Relaxed surfaces of CrNaV4O12 (P-1)

Miller indices refer to the conventional cell with roughly a = 5.0 Å, b = 7.1 Å, c = 6.8 Å, alpha = 90.0°, beta = 111.0°, gamma = 69.3°. A slab's termination, or an adsorbate's site, needn't be the most stable one. Unless it was free, the lattice is the bulk crystal's, which may come from another functional.

A (10-2) slab with OH added as an adsorbate (6 Cr, 1 H, 6 Na, 73 O and 24 V atoms, net moment 1 μB), relaxed in r2SCAN+U with the first 36 atoms held:
110
Lattice="9.6996 0 0 4.8468 13.1064 0 0 0 23.6381" pbc="T T F"
O 5.433 0.146 6.355
O 3.051 1.268 6.363
O 4.215 3.595 6.39
O 3.005 6.7 6.355
O 10.326 7.823 6.362
O 11.487 10.15 6.391
O 11.232 4.305 6.553
O 8.805 10.858 6.554
O 6.578 4.759 7.031
V 10.746 6.029 6.971
O 13.85 11.312 7.032
V 8.319 12.583 6.971
O 7.953 0.818 7.099
V 2.24 2.637 7.092
O 5.526 7.371 7.099
V 9.514 9.19 7.092
O 9.026 5.763 7.163
O 6.599 12.317 7.164
Na 8.637 3.362 7.256
Na 6.217 9.918 7.257
O 0.746 1.813 7.355
O 8.019 8.366 7.356
Cr 7.301 6.552 7.482
Cr 4.875 13.105 7.483
V 6.379 0.528 7.649
V 5.216 3.928 7.62
V 3.952 7.08 7.65
V 12.489 10.481 7.621
O 5.78 2.216 8.136
O 3.352 8.769 8.138
O 4.266 5.37 8.305
O 11.54 11.924 8.306
O 11.282 6.283 8.458
O 8.855 12.838 8.458
O 2.857 2.863 8.636
O 10.131 9.417 8.637
O 7.002 6.405 9.346
O 14.257 13.002 9.336
O 5.674 9.511 9.437
O 8.058 2.987 9.494
O 5.598 4.049 9.691
O 12.874 10.602 9.671
O 6.491 0.586 9.794
O 4.077 7.142 9.785
V 3.532 8.857 10.25
V 5.944 2.301 10.275
V 4.612 5.434 10.296
V 11.874 11.985 10.281
O 1.918 0.954 10.378
O 10.473 3.592 10.356
O 9.199 7.497 10.355
O 8.068 10.129 10.386
Cr 2.566 2.801 10.555
Na 11.047 6.058 10.564
Cr 9.853 9.342 10.557
Na 8.593 12.597 10.723
V 0.538 0.149 10.826
O 4.359 2.012 10.777
O 3.235 4.65 10.769
V 7.814 6.723 10.834
O 11.659 8.564 10.775
V 6.457 9.859 10.836
O 10.51 11.196 10.794
V 8.897 3.287 10.876
O 5.922 11.566 11.2
O 8.337 5.007 11.338
O 9.268 1.556 11.481
O 6.848 8.113 11.466
O 4.404 9.163 11.615
O 6.771 2.579 11.665
O 12.737 12.324 11.732
O 5.429 5.789 11.773
O 2.264 2.781 12.484
O 9.594 9.229 12.495
O 10.876 5.822 12.678
O 8.17 6.782 12.828
O 0.888 0.205 12.859
O 8.16 12.257 12.942
O 9.044 3.375 13.011
O 6.657 9.949 13.021
V 9.638 1.651 13.513
V 8.454 5.066 13.487
V 7.246 8.248 13.505
Cr 5.139 5.662 13.633
V 6.121 11.628 13.591
Cr 12.459 12.118 13.58
O 4.362 3.892 13.727
O 11.676 10.311 13.748
Na 3.891 8.868 13.846
O 10.668 12.924 13.767
Na 6.149 2.261 13.861
O 3.409 6.46 13.945
O 4.448 11.297 13.905
V 2.9 3.025 14.011
O 6.871 4.795 14.036
V 10.235 9.415 14.025
O 8.287 0.8 14.11
O 5.888 7.432 14.118
V 11.42 6.089 14.158
V 9.102 12.515 14.29
O 3.672 1.443 14.447
O 10.894 7.852 14.593
O 0.961 2.038 14.726
O 8.282 8.599 14.719
O 2.094 4.406 14.82
O 9.392 5.464 14.774
O 9.455 10.876 14.842
O 6.721 11.869 15.06
O 3.97 0.129 16.093
H 3.017 0.043 16.278

A (10-2) slab (6 Cr, 6 Na, 72 O and 24 V atoms), relaxed in r2SCAN+U with the first 36 atoms held:
108
Lattice="9.6996 0 0 4.8468 13.1064 0 0 0 23.6381" pbc="T T F"
O 5.433 0.146 6.355
O 3.051 1.268 6.363
O 4.215 3.595 6.39
O 3.005 6.7 6.355
O 10.326 7.823 6.362
O 11.487 10.15 6.391
O 11.232 4.305 6.553
O 8.805 10.858 6.554
O 6.578 4.759 7.031
V 10.746 6.029 6.971
O 13.85 11.312 7.032
V 8.319 12.583 6.971
O 7.953 0.818 7.099
V 2.24 2.637 7.092
O 5.526 7.371 7.099
V 9.514 9.19 7.092
O 9.026 5.763 7.163
O 6.599 12.317 7.164
Na 8.637 3.362 7.256
Na 6.217 9.918 7.257
O 0.746 1.813 7.355
O 8.019 8.366 7.356
Cr 7.301 6.552 7.482
Cr 4.875 13.105 7.483
V 6.379 0.528 7.649
V 5.216 3.928 7.62
V 3.952 7.08 7.65
V 12.489 10.481 7.621
O 5.78 2.216 8.136
O 3.352 8.769 8.138
O 4.266 5.37 8.305
O 11.54 11.924 8.306
O 11.282 6.283 8.458
O 8.855 12.838 8.458
O 2.857 2.863 8.636
O 10.131 9.417 8.637
O 6.999 6.414 9.344
O 14.27 12.966 9.345
O 8.063 2.992 9.481
O 5.64 9.544 9.48
O 5.603 4.054 9.687
O 12.876 10.605 9.688
O 6.504 0.588 9.8
O 4.078 7.141 9.798
V 5.962 2.306 10.268
V 4.609 5.431 10.302
V 3.532 8.858 10.269
V 11.884 11.984 10.302
O 1.923 0.948 10.359
O 10.481 3.582 10.371
O 9.196 7.503 10.359
O 8.056 10.138 10.373
Cr 2.578 2.796 10.561
Na 11.086 6.116 10.595
Cr 9.851 9.35 10.56
Na 8.672 12.68 10.6
V 0.542 0.165 10.831
O 4.374 2.015 10.762
O 3.231 4.644 10.771
V 7.816 6.72 10.83
O 11.645 8.565 10.764
O 10.507 11.197 10.773
V 8.895 3.3 10.867
V 6.47 9.854 10.867
O 8.332 5.013 11.316
O 5.9 11.564 11.315
O 9.257 1.554 11.462
O 6.831 8.107 11.465
O 6.787 2.594 11.659
O 4.359 9.144 11.659
O 5.416 5.759 11.787
O 12.69 12.313 11.788
O 2.324 2.709 12.496
O 9.595 9.259 12.496
O 10.807 5.742 12.696
O 8.371 12.293 12.696
O 0.882 0.231 12.83
O 8.159 6.786 12.831
O 9.055 3.386 12.999
O 6.627 9.939 13.002
V 9.631 1.679 13.506
V 8.462 5.078 13.497
V 7.207 8.234 13.507
V 6.034 11.632 13.499
Cr 5.113 5.607 13.647
Cr 12.384 12.161 13.646
O 4.37 3.811 13.823
O 11.637 10.363 13.822
Na 6.19 2.256 13.874
O 3.383 6.427 13.901
Na 3.768 8.812 13.876
O 10.654 12.98 13.894
V 2.917 2.893 14.048
O 6.873 4.782 14.018
V 10.186 9.443 14.048
O 4.445 11.333 14.017
O 8.284 0.846 14.116
O 5.863 7.399 14.119
V 11.403 6.015 14.165
V 8.975 12.569 14.163
O 3.598 1.326 14.56
O 10.871 7.878 14.558
O 0.965 2.052 14.715
O 8.241 8.612 14.715
O 2.081 4.389 14.806
O 9.357 5.466 14.812
O 9.352 10.946 14.805
O 6.924 12.023 14.815

A (10-2) slab with O added as an adsorbate (6 Cr, 6 Na, 73 O and 24 V atoms, net moment 2 μB), relaxed in r2SCAN+U with the first 36 atoms held:
109
Lattice="9.6996 0 0 4.8468 13.1064 0 0 0 23.6381" pbc="T T F"
O 5.433 0.146 6.355
O 3.051 1.268 6.363
O 4.215 3.595 6.39
O 3.005 6.7 6.355
O 10.326 7.823 6.362
O 11.487 10.15 6.391
O 11.232 4.305 6.553
O 8.805 10.858 6.554
O 6.578 4.759 7.031
V 10.746 6.029 6.971
O 13.85 11.312 7.032
V 8.319 12.583 6.971
O 7.953 0.818 7.099
V 2.24 2.637 7.092
O 5.526 7.371 7.099
V 9.514 9.19 7.092
O 9.026 5.763 7.163
O 6.599 12.317 7.164
Na 8.637 3.362 7.256
Na 6.217 9.918 7.257
O 0.746 1.813 7.355
O 8.019 8.366 7.356
Cr 7.301 6.552 7.482
Cr 4.875 13.105 7.483
V 6.379 0.528 7.649
V 5.216 3.928 7.62
V 3.952 7.08 7.65
V 12.489 10.481 7.621
O 5.78 2.216 8.136
O 3.352 8.769 8.138
O 4.266 5.37 8.305
O 11.54 11.924 8.306
O 11.282 6.283 8.458
O 8.855 12.838 8.458
O 2.857 2.863 8.636
O 10.131 9.417 8.637
O 6.989 6.443 9.338
O 14.269 12.962 9.345
O 8.094 2.966 9.444
O 5.633 9.535 9.49
O 5.603 4.051 9.675
O 12.872 10.601 9.69
O 6.506 0.59 9.786
O 4.064 7.138 9.797
V 5.962 2.306 10.251
V 4.6 5.431 10.288
V 3.518 8.853 10.275
V 11.887 11.987 10.293
O 1.925 0.942 10.353
O 10.494 3.575 10.386
O 9.197 7.505 10.37
O 8.047 10.142 10.353
Cr 2.581 2.786 10.556
Cr 9.84 9.356 10.556
Na 8.632 12.623 10.574
Na 11.027 6.048 10.709
V 0.54 0.165 10.832
O 4.387 2.012 10.769
V 8.885 3.305 10.842
O 3.233 4.64 10.789
V 7.816 6.707 10.826
O 11.633 8.567 10.78
O 10.51 11.204 10.771
V 6.47 9.842 10.871
O 8.346 5.013 11.221
O 5.908 11.559 11.323
O 9.275 1.56 11.467
O 6.844 8.105 11.48
O 6.827 2.609 11.622
O 4.348 9.131 11.665
O 5.442 5.769 11.751
O 12.71 12.341 11.768
O 2.338 2.669 12.493
O 9.533 9.326 12.481
O 8.422 12.346 12.684
O 0.895 0.225 12.825
O 10.6 5.707 12.919
O 8.179 6.769 12.857
O 9.088 3.394 13.017
O 6.621 9.93 13.006
V 9.669 1.689 13.503
V 7.225 8.215 13.51
V 6.03 11.619 13.491
V 8.555 5.082 13.572
Cr 5.18 5.575 13.605
Cr 12.414 12.209 13.625
O 11.613 10.458 13.721
O 4.402 3.766 13.775
Na 6.314 2.312 13.853
O 6.889 4.758 13.907
O 3.396 6.381 13.851
Na 3.725 8.816 13.858
O 10.679 13.019 13.903
V 2.966 2.847 14.029
V 10.16 9.573 14.013
O 4.438 11.342 14.025
O 8.312 0.874 14.119
O 5.878 7.363 14.114
V 9.001 12.628 14.153
V 11.503 5.931 14.3
O 10.98 8.047 14.492
O 3.624 1.298 14.595
O 1.011 2.042 14.712
O 8.257 8.616 14.713
O 2.169 4.313 14.849
O 9.365 10.984 14.832
O 6.942 12.017 14.788
O 9.18 5.321 15.043
O 10.862 6.639 15.985

A (10-2) slab with O added as an adsorbate (6 Cr, 6 Na, 73 O and 24 V atoms), relaxed in r2SCAN+U with the first 36 atoms held:
109
Lattice="9.6996 0 0 4.8468 13.1064 0 0 0 23.6381" pbc="T T F"
O 5.433 0.146 6.355
O 3.051 1.268 6.363
O 4.215 3.595 6.39
O 3.005 6.7 6.355
O 10.326 7.823 6.362
O 11.487 10.15 6.391
O 11.232 4.305 6.553
O 8.805 10.858 6.554
O 6.578 4.759 7.031
V 10.746 6.029 6.971
O 13.85 11.312 7.032
V 8.319 12.583 6.971
O 7.953 0.818 7.099
V 2.24 2.637 7.092
O 5.526 7.371 7.099
V 9.514 9.19 7.092
O 9.026 5.763 7.163
O 6.599 12.317 7.164
Na 8.637 3.362 7.256
Na 6.217 9.918 7.257
O 0.746 1.813 7.355
O 8.019 8.366 7.356
Cr 7.301 6.552 7.482
Cr 4.875 13.105 7.483
V 6.379 0.528 7.649
V 5.216 3.928 7.62
V 3.952 7.08 7.65
V 12.489 10.481 7.621
O 5.78 2.216 8.136
O 3.352 8.769 8.138
O 4.266 5.37 8.305
O 11.54 11.924 8.306
O 11.282 6.283 8.458
O 8.855 12.838 8.458
O 2.857 2.863 8.636
O 10.131 9.417 8.637
O 6.98 6.461 9.327
O 14.278 12.938 9.345
O 8.09 2.947 9.396
O 5.64 9.545 9.499
O 5.585 4.054 9.666
O 12.869 10.597 9.692
O 6.494 0.586 9.79
O 4.083 7.139 9.785
V 5.934 2.291 10.246
V 4.578 5.434 10.235
O 1.908 0.957 10.349
V 3.53 8.865 10.276
V 11.879 11.987 10.302
O 10.471 3.575 10.371
O 9.214 7.489 10.369
O 8.065 10.125 10.351
Na 8.502 12.475 10.516
Cr 2.546 2.792 10.587
Cr 9.856 9.336 10.559
V 0.525 0.184 10.839
O 4.373 2.029 10.79
V 8.851 3.288 10.802
O 3.224 4.67 10.792
Na 10.94 5.966 10.816
V 7.825 6.69 10.813
O 11.654 8.553 10.783
O 10.508 11.194 10.774
V 6.488 9.829 10.881
O 8.355 5.003 11.137
O 5.959 11.564 11.347
O 9.253 1.561 11.438
O 6.879 8.106 11.479
O 6.836 2.626 11.59
O 5.515 5.806 11.692
O 4.371 9.13 11.663
O 12.715 12.323 11.771
O 2.188 2.718 12.499
O 9.573 9.297 12.486
O 8.538 12.557 12.632
O 0.909 0.234 12.821
O 8.199 6.722 12.852
O 6.687 9.938 13.009
O 9.021 3.402 13.09
O 10.515 5.685 13.225
O 4.498 3.786 13.43
Cr 5.266 5.57 13.447
V 9.702 1.695 13.545
V 7.316 8.205 13.498
V 6.085 11.63 13.465
Cr 12.457 12.199 13.642
V 8.663 5.075 13.681
O 11.704 10.404 13.699
Na 6.362 2.306 13.839
O 3.611 6.345 13.85
V 3.071 2.979 13.946
O 6.762 4.809 13.875
Na 3.912 8.872 13.906
V 10.222 9.597 14.01
O 4.519 11.342 14.048
O 10.744 12.979 14.001
O 8.324 0.846 14.093
O 5.95 7.367 14.059
V 9.018 12.76 14.138
V 11.635 6.262 14.397
O 11.167 7.97 14.528
O 3.728 1.358 14.581
O 8.353 8.544 14.718
O 9.422 10.927 14.733
O 7.083 12.051 14.716
O 0.927 1.974 14.816
O 2.381 4.207 14.841
O 8.892 5.145 15.225
O 11.398 6.092 16.109

A (10-2) slab with O2H added as an adsorbate (6 Cr, 1 H, 6 Na, 74 O and 24 V atoms, net moment 1 μB), relaxed in r2SCAN+U with the first 36 atoms held:
111
Lattice="9.6996 0 0 4.8468 13.1064 0 0 0 23.6381" pbc="T T F"
O 5.433 0.146 6.355
O 3.051 1.268 6.363
O 4.215 3.595 6.39
O 3.005 6.7 6.355
O 10.326 7.823 6.362
O 11.487 10.15 6.391
O 11.232 4.305 6.553
O 8.805 10.858 6.554
O 6.578 4.759 7.031
V 10.746 6.029 6.971
O 13.85 11.312 7.032
V 8.319 12.583 6.971
O 7.953 0.818 7.099
V 2.24 2.637 7.092
O 5.526 7.371 7.099
V 9.514 9.19 7.092
O 9.026 5.763 7.163
O 6.599 12.317 7.164
Na 8.637 3.362 7.256
Na 6.217 9.918 7.257
O 0.746 1.813 7.355
O 8.019 8.366 7.356
Cr 7.301 6.552 7.482
Cr 4.875 13.105 7.483
V 6.379 0.528 7.649
V 5.216 3.928 7.62
V 3.952 7.08 7.65
V 12.489 10.481 7.621
O 5.78 2.216 8.136
O 3.352 8.769 8.138
O 4.266 5.37 8.305
O 11.54 11.924 8.306
O 11.282 6.283 8.458
O 8.855 12.838 8.458
O 2.857 2.863 8.636
O 10.131 9.417 8.637
O 6.997 6.401 9.341
O 14.281 12.959 9.343
O 8.063 2.999 9.472
O 5.645 9.563 9.463
O 5.593 4.047 9.683
O 12.866 10.604 9.685
O 6.501 0.587 9.797
O 4.078 7.144 9.792
V 5.946 2.302 10.266
V 4.607 5.433 10.294
V 3.524 8.859 10.262
V 11.872 11.984 10.3
O 1.922 0.952 10.368
O 10.475 3.586 10.362
O 9.188 7.501 10.358
O 8.054 10.139 10.373
Cr 2.568 2.801 10.566
Na 11.055 6.077 10.577
Cr 9.843 9.347 10.568
Na 8.612 12.608 10.613
V 0.541 0.166 10.833
O 4.366 2.013 10.777
O 3.23 4.651 10.775
V 7.806 6.719 10.83
O 11.646 8.563 10.774
O 10.496 11.198 10.78
V 8.889 3.294 10.861
V 6.461 9.851 10.858
O 8.334 5.007 11.324
O 5.917 11.567 11.322
O 6.826 8.109 11.447
O 9.253 1.548 11.453
O 6.789 2.592 11.647
O 4.376 9.156 11.639
O 5.435 5.766 11.769
O 12.691 12.312 11.781
O 2.27 2.747 12.494
O 9.566 9.258 12.495
O 10.807 5.831 12.687
O 0.889 0.232 12.843
O 8.148 6.778 12.828
O 8.351 12.374 12.768
O 9.055 3.38 13.002
O 6.649 9.944 13.016
V 9.629 1.673 13.517
V 8.468 5.072 13.492
V 7.209 8.228 13.517
V 6.069 11.635 13.51
Cr 5.129 5.617 13.625
Cr 12.412 12.145 13.639
O 4.395 3.813 13.74
Na 6.197 2.248 13.842
Na 3.806 8.796 13.843
O 11.695 10.329 13.755
O 3.396 6.407 13.908
V 2.916 2.976 14.025
O 6.884 4.783 14.031
V 10.21 9.487 14.029
O 4.471 11.338 14.019
O 10.658 12.934 13.955
O 8.266 0.834 14.106
O 5.84 7.402 14.101
V 11.393 6.103 14.156
V 8.969 12.669 14.232
O 3.62 1.356 14.546
O 10.9 7.836 14.594
O 0.923 2.024 14.75
O 2.108 4.362 14.793
O 9.39 5.447 14.797
O 8.205 8.535 14.755
O 9.392 10.837 14.765
O 6.951 11.996 14.846
O 8.995 12.76 16.521
O 10.209 13.016 16.992
H 10.099 12.99 17.962

A (10-2) slab with O2H added as an adsorbate (6 Cr, 1 H, 6 Na, 74 O and 24 V atoms, net moment 1 μB), relaxed in r2SCAN+U with the first 36 atoms held:
111
Lattice="9.6996 0 0 4.8468 13.1064 0 0 0 23.6381" pbc="T T F"
O 5.433 0.146 6.355
O 3.051 1.268 6.363
O 4.215 3.595 6.39
O 3.005 6.7 6.355
O 10.326 7.823 6.362
O 11.487 10.15 6.391
O 11.232 4.305 6.553
O 8.805 10.858 6.554
O 6.578 4.759 7.031
V 10.746 6.029 6.971
O 13.85 11.312 7.032
V 8.319 12.583 6.971
O 7.953 0.818 7.099
V 2.24 2.637 7.092
O 5.526 7.371 7.099
V 9.514 9.19 7.092
O 9.026 5.763 7.163
O 6.599 12.317 7.164
Na 8.637 3.362 7.256
Na 6.217 9.918 7.257
O 0.746 1.813 7.355
O 8.019 8.366 7.356
Cr 7.301 6.552 7.482
Cr 4.875 13.105 7.483
V 6.379 0.528 7.649
V 5.216 3.928 7.62
V 3.952 7.08 7.65
V 12.489 10.481 7.621
O 5.78 2.216 8.136
O 3.352 8.769 8.138
O 4.266 5.37 8.305
O 11.54 11.924 8.306
O 11.282 6.283 8.458
O 8.855 12.838 8.458
O 2.857 2.863 8.636
O 10.131 9.417 8.637
O 6.99 6.417 9.342
O 14.271 12.97 9.344
O 8.062 2.984 9.476
O 5.66 9.547 9.465
O 5.6 4.049 9.684
O 12.875 10.605 9.685
O 6.499 0.585 9.798
O 4.081 7.144 9.789
V 5.951 2.302 10.266
V 4.611 5.432 10.293
V 3.533 8.858 10.259
V 11.878 11.983 10.299
O 1.924 0.948 10.361
O 10.475 3.584 10.36
O 9.191 7.498 10.354
O 8.063 10.139 10.389
Cr 2.57 2.798 10.56
Na 11.061 6.085 10.595
Cr 9.852 9.342 10.557
Na 8.632 12.634 10.645
V 0.544 0.163 10.83
O 4.368 2.012 10.77
O 3.237 4.648 10.775
V 7.809 6.717 10.829
O 11.653 8.561 10.766
O 10.505 11.193 10.78
V 8.891 3.296 10.861
V 6.465 9.859 10.862
O 8.329 5.01 11.304
O 5.91 11.567 11.299
O 9.26 1.55 11.464
O 6.84 8.116 11.471
O 4.382 9.156 11.638
O 6.785 2.589 11.652
O 5.441 5.778 11.764
O 12.692 12.313 11.782
O 2.283 2.724 12.479
O 9.617 9.227 12.491
O 10.802 5.723 12.701
O 0.896 0.233 12.845
O 8.161 6.78 12.827
O 8.313 12.298 12.798
O 9.044 3.382 12.996
O 6.648 9.951 13.024
V 9.635 1.68 13.507
V 8.463 5.075 13.499
V 7.222 8.237 13.506
V 6.079 11.646 13.528
Cr 5.123 5.627 13.618
Cr 12.412 12.149 13.641
Na 6.16 2.263 13.842
O 4.367 3.85 13.76
Na 3.815 8.827 13.843
O 11.66 10.342 13.82
O 3.395 6.451 13.857
O 10.65 12.949 13.918
V 2.919 2.929 14.018
O 6.869 4.785 14.016
V 10.217 9.407 14.037
O 4.463 11.338 13.996
O 8.286 0.836 14.114
O 5.872 7.414 14.118
V 11.428 6.019 14.157
V 9.005 12.528 14.254
O 3.6 1.416 14.528
O 10.892 7.857 14.58
O 0.949 2.08 14.721
O 8.267 8.585 14.716
O 2.106 4.427 14.841
O 9.346 5.458 14.819
O 9.375 10.882 14.804
O 6.903 12.007 14.892
O 8.986 12.929 16.493
O 5.273 0.376 16.911
H 5.123 0.527 17.864

A (10-2) slab with O2H added as an adsorbate (6 Cr, 1 H, 6 Na, 74 O and 24 V atoms, net moment 1 μB), relaxed in r2SCAN+U with the first 36 atoms held:
111
Lattice="9.6996 0 0 4.8468 13.1064 0 0 0 23.6381" pbc="T T F"
O 5.433 0.146 6.355
O 3.051 1.268 6.363
O 4.215 3.595 6.39
O 3.005 6.7 6.355
O 10.326 7.823 6.362
O 11.487 10.15 6.391
O 11.232 4.305 6.553
O 8.805 10.858 6.554
O 6.578 4.759 7.031
V 10.746 6.029 6.971
O 13.85 11.312 7.032
V 8.319 12.583 6.971
O 7.953 0.818 7.099
V 2.24 2.637 7.092
O 5.526 7.371 7.099
V 9.514 9.19 7.092
O 9.026 5.763 7.163
O 6.599 12.317 7.164
Na 8.637 3.362 7.256
Na 6.217 9.918 7.257
O 0.746 1.813 7.355
O 8.019 8.366 7.356
Cr 7.301 6.552 7.482
Cr 4.875 13.105 7.483
V 6.379 0.528 7.649
V 5.216 3.928 7.62
V 3.952 7.08 7.65
V 12.489 10.481 7.621
O 5.78 2.216 8.136
O 3.352 8.769 8.138
O 4.266 5.37 8.305
O 11.54 11.924 8.306
O 11.282 6.283 8.458
O 8.855 12.838 8.458
O 2.857 2.863 8.636
O 10.131 9.417 8.637
O 6.998 6.403 9.341
O 14.278 12.964 9.341
O 8.061 2.996 9.477
O 5.653 9.563 9.452
O 5.595 4.048 9.685
O 12.867 10.603 9.68
O 6.497 0.587 9.795
O 4.078 7.144 9.79
V 5.947 2.304 10.269
V 4.608 5.434 10.294
V 3.523 8.858 10.26
V 11.874 11.985 10.292
O 1.923 0.95 10.368
O 10.474 3.587 10.358
O 9.188 7.505 10.357
O 8.056 10.145 10.373
Cr 2.568 2.802 10.564
Na 11.052 6.074 10.576
Cr 9.843 9.35 10.569
Na 8.624 12.624 10.652
V 0.539 0.164 10.83
O 4.365 2.014 10.777
O 3.232 4.651 10.775
V 7.806 6.723 10.83
O 11.648 8.564 10.776
V 6.461 9.854 10.849
O 10.503 11.201 10.786
V 8.891 3.296 10.863
O 8.337 5.01 11.323
O 5.909 11.565 11.314
O 6.83 8.116 11.446
O 9.261 1.55 11.457
O 4.382 9.158 11.632
O 6.787 2.587 11.653
O 5.44 5.772 11.765
O 12.712 12.321 11.762
O 2.265 2.755 12.488
O 9.564 9.263 12.493
O 10.801 5.831 12.685
O 0.904 0.232 12.846
O 8.153 6.783 12.827
O 8.282 12.334 12.821
O 9.056 3.38 13.003
O 6.657 9.955 13.02
V 9.64 1.676 13.517
V 8.473 5.076 13.49
V 7.219 8.231 13.516
V 6.09 11.637 13.501
Cr 5.134 5.625 13.622
Cr 12.423 12.147 13.613
O 4.399 3.824 13.725
O 11.708 10.333 13.728
Na 3.805 8.788 13.837
Na 6.211 2.273 13.866
O 3.396 6.412 13.892
O 10.666 12.944 13.895
V 2.924 2.985 14.015
O 6.887 4.789 14.025
V 10.226 9.492 14.022
O 4.483 11.334 13.952
O 8.282 0.825 14.101
O 5.846 7.407 14.096
V 11.396 6.106 14.152
V 9.002 12.68 14.246
O 3.634 1.365 14.511
O 10.908 7.844 14.582
O 0.935 2.025 14.748
O 2.114 4.369 14.784
O 9.393 5.452 14.795
O 8.207 8.544 14.756
O 9.416 10.838 14.764
O 6.901 11.974 14.916
H 7.316 12.165 16.344
O 9.042 12.792 16.431
O 7.969 12.435 17.093

A (10-2) slab with OH added as an adsorbate (6 Cr, 1 H, 6 Na, 73 O and 24 V atoms, net moment 1 μB), relaxed in r2SCAN+U with the first 36 atoms held:
110
Lattice="9.6996 0 0 4.8468 13.1064 0 0 0 23.6381" pbc="T T F"
O 5.433 0.146 6.355
O 3.051 1.268 6.363
O 4.215 3.595 6.39
O 3.005 6.7 6.355
O 10.326 7.823 6.362
O 11.487 10.15 6.391
O 11.232 4.305 6.553
O 8.805 10.858 6.554
O 6.578 4.759 7.031
V 10.746 6.029 6.971
O 13.85 11.312 7.032
V 8.319 12.583 6.971
O 7.953 0.818 7.099
V 2.24 2.637 7.092
O 5.526 7.371 7.099
V 9.514 9.19 7.092
O 9.026 5.763 7.163
O 6.599 12.317 7.164
Na 8.637 3.362 7.256
Na 6.217 9.918 7.257
O 0.746 1.813 7.355
O 8.019 8.366 7.356
Cr 7.301 6.552 7.482
Cr 4.875 13.105 7.483
V 6.379 0.528 7.649
V 5.216 3.928 7.62
V 3.952 7.08 7.65
V 12.489 10.481 7.621
O 5.78 2.216 8.136
O 3.352 8.769 8.138
O 4.266 5.37 8.305
O 11.54 11.924 8.306
O 11.282 6.283 8.458
O 8.855 12.838 8.458
O 2.857 2.863 8.636
O 10.131 9.417 8.637
O 7.007 6.404 9.346
O 14.279 12.943 9.342
O 8.054 2.999 9.469
O 5.634 9.565 9.464
O 5.605 4.057 9.713
O 12.868 10.608 9.686
O 6.503 0.588 9.798
O 4.078 7.14 9.83
O 1.923 0.944 10.349
V 5.95 2.31 10.277
O 10.475 3.582 10.338
V 3.533 8.86 10.268
V 11.877 11.988 10.302
V 4.624 5.431 10.368
O 9.204 7.511 10.359
O 8.048 10.137 10.361
Cr 2.571 2.801 10.56
Na 11.167 6.173 10.572
Cr 9.847 9.363 10.561
Na 8.652 12.654 10.565
V 0.546 0.163 10.822
O 4.365 2.014 10.778
V 8.901 3.288 10.846
O 3.223 4.636 10.782
V 7.823 6.73 10.825
O 11.647 8.581 10.781
O 10.493 11.206 10.766
V 6.462 9.847 10.854
O 8.328 5.007 11.326
O 5.912 11.559 11.342
O 9.253 1.54 11.431
O 6.811 8.102 11.439
O 4.374 9.173 11.647
O 6.792 2.572 11.661
O 12.674 12.302 11.799
O 5.36 5.721 11.869
O 2.233 2.699 12.486
O 9.559 9.307 12.494
O 10.735 5.854 12.633
O 8.423 12.432 12.669
O 0.88 0.224 12.826
O 8.134 6.79 12.81
O 9.098 3.38 12.963
O 6.645 9.938 13.001
V 8.469 5.06 13.415
V 9.637 1.671 13.497
V 7.183 8.222 13.506
V 6.033 11.621 13.48
O 4.33 3.78 13.716
Cr 12.383 12.157 13.66
O 3.376 6.389 13.809
Na 3.743 8.777 13.823
O 11.658 10.335 13.802
Na 6.184 2.273 13.886
O 6.93 4.734 13.912
Cr 4.965 5.623 13.887
V 2.863 2.953 14.021
V 10.154 9.522 14.042
O 4.462 11.334 14.037
O 10.658 12.941 14.002
O 8.271 0.847 14.085
V 11.227 6.077 14.136
O 5.813 7.428 14.114
V 8.931 12.689 14.162
O 10.891 7.805 14.55
O 3.594 1.304 14.562
O 0.931 2.022 14.737
O 2.073 4.368 14.74
O 8.215 8.536 14.726
O 9.427 5.473 14.755
O 9.345 10.876 14.764
O 6.99 12.013 14.77
O 5.111 5.362 15.636
H 5.602 6.1 16.028
